Relaxed surfaces of Ca2SiS4 (Pnma)

Miller indices refer to the conventional cell with roughly a = 13.6 Å, b = 8.2 Å, c = 6.2 Å. A slab's termination, or an adsorbate's site, needn't be the most stable one. Unless it was free, the lattice is the bulk crystal's, which may come from another functional.

A (011) slab (24 Ca, 48 S and 12 Si atoms), relaxed in r2SCAN with the first 34 atoms held:
84
Lattice="10.2847 0 0 0 13.5813 0 0 0 29.879" pbc="T T F"
S 5.851 1.258 12.44
S 0.709 5.533 12.44
Ca 3.263 0 12.463
Ca 8.405 6.791 12.463
S 5.816 8.048 12.486
S 0.674 12.324 12.486
Ca 10.101 3.082 13.616
Ca 4.959 3.709 13.616
S 2.679 9.06 13.826
S 7.822 11.312 13.826
S 2.538 2.269 14.011
S 7.681 4.521 14.011
Si 4.538 8.058 14.169
Si 9.681 12.314 14.169
S 9.2 0.722 14.803
S 4.057 6.068 14.803
Ca 6.525 0 14.939
Ca 1.383 6.791 14.939
S 8.993 7.513 15.076
S 3.85 12.859 15.076
Si 3.369 1.268 15.709
Si 8.512 5.523 15.709
S 5.369 9.06 15.868
S 0.227 11.312 15.868
S 5.228 2.269 16.053
S 0.086 4.521 16.053
Ca 8.091 9.873 16.263
Ca 2.949 10.499 16.263
Ca 9.788 0 17.416
S 2.091 1.258 17.393
S 7.234 5.533 17.393
Ca 4.645 6.791 17.416
S 2.057 8.048 17.439
S 7.199 12.324 17.439
S 3.835 13.305 7.444
S 9.194 6.936 7.658
Ca 5.702 11.646 8.266
S 6.427 9.052 8.815
S 1.079 11.457 8.778
Ca 8.84 4.322 8.91
S 6.423 2.519 9.011
Ca 3.69 2.8 9.068
S 1.292 4.204 9.126
Si 2.775 12.638 9.12
Si 8.146 7.73 9.204
S 2.174 7.448 9.878
S 7.376 12.902 9.996
S 2.205 0.869 10.139
Ca 4.803 7.153 10.112
S 7.236 6.006 10.18
Ca 10.014 13.387 10.169
S 3.986 11.445 10.532
Si 7.07 1.39 10.669
Si 1.949 5.499 10.673
S 9.115 8.899 10.783
S 8.996 2.225 11.051
S 3.909 4.701 11.107
Ca 1.532 9.834 11.09
Ca 6.858 10.42 11.375
Ca 1.049 3.629 18.504
Ca 6.376 3.044 18.789
S 9.197 9.016 18.827
S 3.998 11.491 18.772
S 9.077 2.108 19.096
Si 0.837 8.181 19.21
Si 5.959 12.29 19.206
S 3.921 4.654 19.347
Ca 8.178 6.597 19.71
S 5.703 7.66 19.74
S 0.672 12.797 19.699
Ca 3.104 0.363 19.767
S 0.532 6.111 19.882
S 5.734 0.657 20.001
Si 10.046 0.94 20.675
Si 5.133 5.847 20.759
Ca 4.218 9.591 20.811
S 6.616 10.995 20.752
S 1.484 9.31 20.868
Ca 9.353 11.113 20.969
S 1.48 2.261 21.064
S 6.828 4.666 21.101
Ca 2.206 4.855 21.613
S 8.999 0.146 22.221
S 4.073 6.514 22.435
